Relaxed structures: CoIn on amorphous HfSiO4

The learned potential PET-MAD made the oxide and the electrode by melting and quenching. DFT then relaxed the atoms toward forces of 0.1 eV/Å.

A periodic stack of oxide and electrode (Co33Hf19In32O76Si19), relaxed in r2SCAN:
179
Lattice="10.5 0 0 0 10.5 0 0 0 26.7687" pbc="T T T"
O 5.312 2.82 0.058
Si 3.723 3.179 0.151
O 7.318 4.387 0.206
Si 6.463 5.781 0.207
O 3.314 7.423 0.204
Si 6.928 2.811 0.272
O 3.251 4.741 0.34
Si 2.903 8.991 0.32
O 7.417 6.973 0.694
O 0.111 4.996 0.827
Si 10.384 9.278 0.986
O 6.762 9.79 0.968
Si 3.688 6.112 1.125
O 4.019 9.828 1.124
O 5.275 5.83 1.335
O 1.539 9.282 1.265
O 3.288 2.451 1.547
O 7.528 2.237 1.665
O 9.663 8.081 1.762
O 10.047 0.113 1.856
Si 5.409 9.915 1.935
Hf 7.743 8.145 2.21
O 0.395 2.288 2.362
O 2.93 6.411 2.503
Hf 0.356 4.249 2.612
O 5.639 8.505 2.77
Hf 8.91 1.574 2.859
O 5.289 0.597 2.988
Hf 1.245 0.32 3.115
Si 3.269 2.815 3.101
O 2.275 4.048 3.396
O 8.05 10.002 3.374
O 9.222 3.537 3.732
O 2.798 1.432 3.844
O 4.673 3.084 3.886
O 7.484 7.021 3.91
O 0.53 5.782 4.021
O 1.502 9.295 4.216
O 4.947 5.881 4.292
O 10.346 0.888 4.499
Hf 2.763 6.02 4.462
O 7.7 1.61 4.68
Hf 5.447 7.822 4.69
Hf 4.708 0.997 4.925
Si 7.593 10.457 4.863
O 3.564 7.805 5.143
O 6.106 9.918 5.232
Hf 5.182 4.229 5.483
Si 7.714 6.456 5.451
O 7.351 4.828 5.623
Si 0.091 6.028 5.587
Hf 8.829 3.312 5.686
O 9.221 6.855 5.825
O 3.364 4.714 5.936
O 1.403 6.867 6.031
O 8.655 10.012 5.987
O 3.511 10.409 5.967
Si 9.989 0.466 6.085
Hf 2.14 9.012 6.099
O 10.271 4.554 6.179
O 6.555 7.224 6.249
O 5.397 2.355 6.251
O 9.571 1.859 6.776
O 0.669 10.172 6.776
In 2.997 5.128 8.393
In 5.953 1.984 8.602
In 3.139 8.962 9.077
In 0.229 8.388 9.172
In 0.118 4.991 9.396
In 5.744 7.782 9.454
In 7.914 9.789 9.484
In 2.022 2.539 9.733
In 8.15 3.386 9.913
In 5.447 4.732 10.071
Co 5.36 10.398 10.137
In 8.191 6.675 10.259
Co 4.398 2.148 10.823
Co 3.069 0.323 10.953
Co 0.741 0.438 11.213
Co 6.756 1.342 11.21
Co 10.334 2.734 11.219
In 3.087 6.544 11.42
Co 1.783 8.799 11.397
Co 8.912 0.8 11.515
Co 0.291 6.892 11.465
Co 9.626 9.078 11.49
Co 4.309 8.946 11.741
Co 1.318 4.634 11.812
Co 9.392 4.934 11.946
Co 3.6 4.015 11.952
Co 7.003 9.527 12.104
Co 7.078 4.779 12.243
Co 1.859 2.286 12.407
Co 4.967 0.545 12.582
Co 5.83 2.856 12.641
In 6.048 7.15 12.701
Co 8.381 2.83 12.786
Co 8.843 7.279 12.851
Co 10.279 1.294 13.325
Co 0.481 8.476 13.393
In 2.406 10.37 13.504
Co 7.293 0.891 13.582
Co 0.099 3.649 13.552
Co 0.473 6.079 13.643
Co 8.984 9.763 13.639
Co 3.729 2.401 13.693
Co 2.367 4.51 13.975
In 5 4.935 14.235
In 2.78 7.343 14.482
In 8.373 5.325 14.607
Co 7.631 8.192 14.637
In 5.23 9.28 14.639
Co 6.915 3.151 14.691
Co 5.436 1.427 14.927
Co 1.577 2.204 14.881
In 9.215 2.483 15.642
In 0.232 10.389 15.666
In 9.911 7.587 15.787
In 0.745 4.886 16.11
In 7.689 10.413 16.149
In 3.231 0.328 16.338
In 3.627 3.245 16.332
In 6.292 6.939 16.402
In 3.546 5.986 17.118
In 6.549 4.066 17.169
In 1.764 8.38 17.542
In 0.996 2.254 17.615
In 5.706 1.276 17.849
In 3.634 9.955 19.436
O 9.545 3.227 19.968
O 9.368 5.92 20.357
O 10.224 0.093 20.492
O 2.402 1.109 20.566
Hf 0.41 1.905 20.581
Si 8.775 4.406 20.729
O 7.17 4.315 20.768
O 4.027 3.039 21.474
O 7.803 10.03 21.458
O 6.234 1.656 21.772
Si 9.311 10.479 21.826
Si 2.991 1.907 21.856
Si 9.962 6.092 21.884
O 1.044 6.329 22.048
Hf 5.861 3.599 22.083
Si 6.622 0.222 22.335
O 9.379 1.593 22.302
O 1.534 2.667 22.284
O 9.458 4.538 22.281
O 5.375 9.725 22.509
O 9.152 7.169 22.763
O 9.942 9.612 23.003
O 3.285 1.009 23.194
O 4.732 4.956 23.225
O 6.695 6.682 23.303
O 2.118 8.763 23.271
O 7.113 3.494 23.646
Hf 2.133 6.694 23.647
O 7.394 0.546 23.8
Hf 3.911 9.628 23.838
O 4.132 7.363 23.948
Si 5.322 6.217 24.011
Si 8.102 7.1 23.997
Hf 8.551 2.369 24.056
Hf 1.457 2.708 24.36
O 1.627 4.875 24.514
Hf 0.625 9.497 24.536
O 0.569 0.991 24.633
O 7.825 8.481 24.793
O 10.08 3.438 24.96
O 8.702 6.016 25.046
O 0.774 7.246 25.004
O 5.264 9.904 25.299
O 5.688 5.974 25.578
O 2.558 9.586 25.641
Hf 7.106 10.093 25.611
O 2.901 2.575 25.7
Hf 10.455 5.384 25.652
O 7.635 1.802 25.939
O 9.957 9.466 26.242

A periodic stack of oxide and electrode (Co33Hf19In32O76Si19), relaxed in r2SCAN:
179
Lattice="10.5 0 0 0 10.5 0 0 0 26.7072" pbc="T T T"
Si 9.643 6.414 0.026
O 6.534 0.801 0.118
Si 2.13 6.929 0.088
O 4.314 10.084 0.231
Hf 6.087 2.865 0.292
O 9.264 7.994 0.337
O 9.483 0.396 0.541
O 5.92 6.313 0.476
O 6.572 8.808 0.727
O 2.126 8.318 0.94
Si 5.744 10.174 1.012
O 4.433 4.16 1.075
Hf 2.602 10.437 1.353
O 9.369 5.783 1.519
O 2.411 5.924 1.495
Si 6.079 7.475 1.586
O 0.517 3.551 1.736
O 3.046 1.746 1.884
Hf 2.447 3.668 1.892
O 6.953 3.672 2.027
Si 9.682 0.505 2.155
O 4.672 7.839 2.272
O 5.617 0.046 2.545
O 0.792 0.246 2.553
Hf 9.318 3.901 2.643
O 7.255 7.179 2.609
Hf 9.1 7.744 2.679
O 8.918 9.687 2.707
O 9.142 1.895 2.759
Hf 2.715 7.37 2.888
O 2.978 9.464 3.206
O 0.739 7.635 3.439
Si 6.266 4.032 3.481
O 5.421 5.426 3.482
O 2.512 3.908 3.839
O 5.35 2.805 3.993
O 10.17 4.802 4.162
Hf 5.023 9.626 4.221
O 7.57 4.207 4.446
Hf 1.74 0.124 4.492
O 3.427 6.658 4.568
O 9.097 7.802 4.683
Si 5.031 6.391 4.778
O 5.643 7.886 4.869
O 1.261 1.913 4.995
Si 0.172 7.859 5.013
O 3.635 0.316 5.201
O 6.183 0.239 5.339
Si 2.126 3.264 5.284
O 0.808 9.251 5.526
Hf 5.064 1.918 5.702
Si 10.462 5.129 5.73
In 8.482 0.25 5.816
O 0.582 6.626 5.943
O 5.588 5.554 6.042
O 3.411 2.929 6.199
O 1.177 4.183 6.232
Hf 7.21 4.533 6.497
O 9.143 4.95 6.616
O 6.455 2.785 6.795
In 9.654 2.139 8.226
In 3.384 6.806 8.536
In 2.554 3.612 8.908
In 9.045 9.689 9.022
In 6.17 5.998 9.369
In 1.244 8.539 9.477
In 6.964 1.196 9.699
In 1.563 0.979 9.781
In 8.621 4.572 9.829
In 4.355 0.26 10.133
Co 0.271 3.243 10.408
Co 3.769 5.128 10.56
In 0.847 5.806 10.719
In 8.794 7.405 10.907
Co 9.564 1.405 10.951
In 6.068 8.599 11.046
In 5.534 3.463 11.311
Co 2.137 3.649 11.649
In 3.301 7.483 11.638
Co 10.488 9.901 11.611
Co 7.932 2.715 11.745
Co 8.059 10.186 11.691
Co 2.338 10.012 11.938
Co 5.538 6.11 12.005
Co 3.502 1.829 12.232
Co 1.049 1.499 12.445
Co 7.68 5.05 12.457
Co 0.87 7.927 12.527
Co 6.226 1.207 12.606
Co 3.738 4.772 12.943
Co 4.489 10.129 12.976
In 10.069 3.737 13.053
Co 9.685 6.404 13.212
Co 9.216 8.771 13.342
Co 1.546 5.565 13.441
Co 7.368 7.239 13.422
Co 5.118 7.887 13.613
In 8.892 0.953 13.749
Co 6.811 9.596 13.694
Co 2.247 3.161 13.942
Co 7.153 3.203 13.933
Co 0.667 10.049 13.938
Co 4.755 2.653 14.02
Co 2.693 8.799 14.001
Co 5.794 5.128 14.069
Co 2.755 0.746 14.161
Co 3.395 6.611 14.428
Co 0.563 1.772 14.989
In 8.323 5.418 15.238
In 0.562 7.52 15.242
Co 3.81 4.475 15.403
In 6.602 1.154 15.604
Co 8.927 2.848 15.617
In 4.65 9.687 15.674
In 8.124 8.555 15.872
In 0.719 4.265 16.013
In 5.592 6.843 16.155
In 3.209 2.148 16.403
In 1.599 10.136 16.498
In 6.094 3.826 16.654
In 9.392 0.554 16.933
In 2.551 6.226 17.01
In 8.746 3.536 18.228
In 3.492 8.714 18.161
O 4.152 10.287 19.786
O 4.788 2.515 19.879
Si 3.729 1.324 20.041
O 2.156 1.657 20.068
O 3.331 8.085 20.398
O 7.405 2.397 21.187
O 2.087 5.737 21.265
Si 3.295 6.792 21.312
O 4.748 6.08 21.37
Hf 5.583 2.565 21.738
O 3.969 1.149 21.779
Hf 3.979 9.519 21.834
O 10.214 1.622 21.915
Hf 1.592 1.569 21.987
O 5.824 8.91 22.31
O 8.212 9.985 22.319
O 1.914 10.068 22.444
Hf 8.392 1.426 22.576
O 1.99 3.466 22.643
Si 1.533 5.007 22.616
O 6.964 5.165 22.562
Si 5.443 5.55 22.74
O 0.007 5.392 22.835
O 3.142 7.629 22.767
O 4.754 4.051 22.899
Si 7.302 8.865 23.028
O 8.084 7.466 23.191
O 6.226 1.359 23.284
Hf 8.672 5.573 23.549
O 8.656 3.388 23.791
O 2.508 5.455 23.905
O 4.956 6.49 23.995
O 3.946 9.933 24.032
O 1.876 1.525 24.22
Si 3.354 6.84 24.271
Hf 1.839 9.828 24.437
Hf 3.618 3.344 24.515
O 7.062 9.389 24.638
O 8.588 1.055 24.726
Hf 5.492 0.323 24.807
O 10.433 9.422 24.759
O 2.416 7.911 25.134
Si 8.872 2.594 25.191
O 5.387 4.348 25.542
O 8.817 5.806 25.496
O 4.711 2.002 25.579
Si 1.344 2.005 25.721
O 10.392 2.651 25.709
Hf 8.862 9.699 25.842
O 3.527 6.201 26.057
O 2.328 3.187 26.195
O 7.866 3.137 26.308
O 0.712 6.333 26.304
O 1.61 0.501 26.355
Si 4.783 5.317 26.689

A periodic stack of oxide and electrode (Co33Hf19In32O76Si19), relaxed in r2SCAN:
179
Lattice="10.5 0 0 0 10.5 0 0 0 27.5175" pbc="T T T"
O 9.233 3.188 0.075
O 3.781 9.615 0.059
Si 8.84 8.488 0.343
O 1.895 2.801 0.544
O 5.446 7.314 0.546
O 8.554 10.091 0.604
Hf 7.477 3.82 0.687
O 1.204 0.012 0.91
O 4.268 1.418 1.151
Hf 0.093 4.008 1.174
O 2.562 7.524 1.242
O 7.089 1.798 1.594
Si 7.557 0.213 1.704
O 8.641 7.602 1.675
Hf 4.692 8.604 1.81
O 6.201 9.863 1.847
Hf 2.146 1.337 1.953
O 5.75 4.135 2.018
O 8.751 4.694 2.021
O 0.597 5.852 2.426
O 0.366 2.416 2.515
Si 1.936 6.807 2.584
O 3.24 9.888 2.721
Hf 5.297 2.251 2.787
O 8.467 0.11 3.109
O 3.182 5.971 3.222
Hf 9.023 6.37 3.156
O 3.309 2.539 3.35
O 5.318 7.655 3.443
O 1.356 8.148 3.412
Hf 5.188 5.503 3.56
O 7.154 6.012 3.89
Si 2.182 9.494 3.902
O 1.459 0.516 3.957
O 5.424 0.844 4.136
Hf 9.925 1.692 4.181
O 8.674 8.111 4.297
O 8.176 2.548 4.461
O 5.709 3.566 4.522
Si 8.551 9.703 4.51
O 9.656 5.447 5.039
Hf 2.581 2.257 5.215
Hf 6.646 7.632 5.25
O 9.698 0.017 5.259
O 0.566 2.823 5.347
O 2.874 9.105 5.282
O 7.155 9.691 5.321
Si 6.98 3.042 5.438
O 4.978 6.193 5.514
Hf 5.362 0.218 5.971
O 1.781 6.529 5.984
O 2.696 3.916 6.197
Hf 0.901 4.847 6.154
Hf 3.532 7.436 6.186
O 3.617 1.102 6.341
O 7.579 4.225 6.361
Si 8.668 5.424 6.405
O 5.214 8.669 6.357
O 6.512 1.863 6.476
O 7.836 6.778 6.614
O 9.865 5.036 7.475
In 4.682 4.986 8.296
In 6.366 2.558 8.74
In 3.271 2.305 9.097
In 3.384 7.584 9.166
In 4.993 10.262 9.491
In 8.918 3.75 9.714
In 0.746 6.363 10.033
In 8.01 0.511 10.199
In 6.82 5.776 10.189
In 1.302 9.34 10.34
In 0.645 1.702 10.355
In 8.558 8.229 10.578
In 3.019 4.797 10.755
Co 9.227 5.878 11.51
Co 4.621 6.787 11.507
Co 3.673 8.919 11.465
Co 0.125 3.998 11.663
In 3.44 1.058 11.797
In 6.333 2.407 11.832
Co 9.878 10.297 11.943
Co 9.075 2.225 12.236
In 6.11 9.062 12.223
Co 0.079 7.829 12.279
Co 5.552 4.783 12.439
Co 2.164 3.24 12.616
Co 7.068 6.603 12.681
Co 2.488 7.438 12.826
Co 8.024 4.36 12.919
Co 7.739 0.428 13.025
Co 1.613 9.739 12.988
Co 0.975 5.591 13.141
Co 0.681 1.535 13.194
Co 3.468 5.253 13.381
Co 8.556 8.617 13.398
Co 5.377 0.761 13.735
Co 4.341 2.977 13.705
Co 9.211 6.398 13.792
Co 4.827 7.212 13.806
Co 3.853 9.489 13.758
Co 10.045 3.746 14.036
Co 10.168 9.998 14.301
Co 2.841 1.135 14.37
Co 0.618 7.777 14.477
Co 9.091 1.611 14.554
Co 6.029 5.26 14.595
Co 7.012 7.408 14.846
In 6.778 2.736 15.002
In 2.019 3.639 15.107
Co 8.295 5.019 15.382
In 7.345 10.04 15.427
Co 0.215 5.618 15.508
Co 0.728 1.397 15.57
In 2.754 6.714 15.61
In 1.992 9.569 15.894
In 4.931 8.538 16.244
In 9.264 7.72 16.333
In 4.603 0.975 16.406
In 4.442 4.288 16.602
In 9.826 3.274 16.804
In 9.768 10.484 17.208
In 6.704 6.558 17.351
In 2.268 2.06 17.698
In 1.595 5.079 17.841
In 7.123 3.843 17.882
In 7.109 0.957 18.029
O 0.406 4.368 20.542
O 8.719 6.289 20.824
O 8.408 3.658 20.936
O 7.402 9.155 20.862
O 2.91 3.023 21.037
Si 9.456 4.875 21.164
O 5.288 0.339 21.529
Si 1.678 3.972 21.53
O 7.761 1.235 21.682
O 5.923 3.16 21.657
Si 6.847 10.386 21.752
Si 7.484 2.811 21.954
Hf 4.394 2.069 22.081
O 2.229 5.409 22.057
Hf 7.796 7.59 22.054
O 9.77 4.97 22.728
O 1.061 3.148 22.812
O 6.131 6.849 22.806
O 2.111 7.956 22.843
Si 2.23 6.416 23.318
O 7.132 9.687 23.253
O 2.415 1.006 23.359
O 7.84 3.18 23.506
O 9.114 7.362 23.523
O 3.555 3.204 23.733
O 5.494 1.566 23.927
Si 2.046 2.515 23.905
Hf 2.548 9.556 23.894
Si 9.806 5.962 23.98
O 3.72 6.239 24.019
Si 5.34 6.316 24.115
O 0.921 6.109 24.305
O 4.405 9.33 24.306
O 5.97 4.776 24.376
Hf 5.949 10.341 24.739
Si 7.508 4.129 24.775
O 8.732 5.18 25.002
Hf 4.845 3.04 25.348
O 1.534 2.806 25.397
O 5.78 7.107 25.447
O 1.75 9.284 25.554
O 6.879 3.199 25.998
O 3.928 1.415 26.089
O 3.598 4.125 26.409
O 6.027 0.22 26.71
Si 2.06 3.7 26.693
O 7.715 8.035 26.77
Si 6.503 6.956 26.916
O 1.037 4.867 27.118
O 7.064 5.482 27.217
Si 4.529 0.521 27.301
O 10.332 8.252 27.337
Hf 1.671 8.911 27.487
